Relaxed point defects in MnMgLi3Al3O8 (R-3m)

Each is one defect in a periodic cell, named by the atoms that it adds and removes. Nearby atoms may have rearranged, and its site needn't be the most stable one. Unless it was free, the lattice is the bulk crystal's, which may come from another functional.

One interstitial H atom (Al6HLi6Mg2Mn2O16, net moment 1 μB), relaxed in r2SCAN+U with the lattice free:
33
Lattice="-2.8725 -4.9801 0.007 5.7492 -0.0024 -0.007 14.3575 8.2893 9.872" pbc="T T T"
Mn -2.619 -4.836 0.027
Li 1.435 -2.496 0.039
Li 4.388 -2.262 0.012
Li 3.114 -0.055 0.012
H -1.314 -4.083 0.341
O 4.342 -0.817 1.427
O 2.779 -3.427 1.519
O -0.013 -3.332 1.522
O 1.301 -0.866 1.519
Mg 2.829 -1.691 2.518
Al 5.697 -1.69 2.52
Al 4.264 0.793 2.52
Al 7.134 0.795 2.532
O 8.577 0.032 3.548
O 7.195 2.425 3.548
O 5.691 -0.038 3.57
O 9.957 2.425 3.58
Mn 8.574 1.626 4.959
Li 11.407 1.651 4.951
Li 10.012 4.067 4.951
Li 12.898 4.123 4.955
O 11.413 3.265 6.327
O 7.199 0.832 6.391
O 9.955 0.842 6.37
O 8.586 3.213 6.37
Al 12.885 2.444 7.38
Al 10.024 2.463 7.422
Al 11.438 4.95 7.38
Mg 14.332 4.95 7.412
O 12.792 4.061 8.278
O 15.848 4.079 8.487
O 17.216 6.615 8.464
O 14.335 6.7 8.487
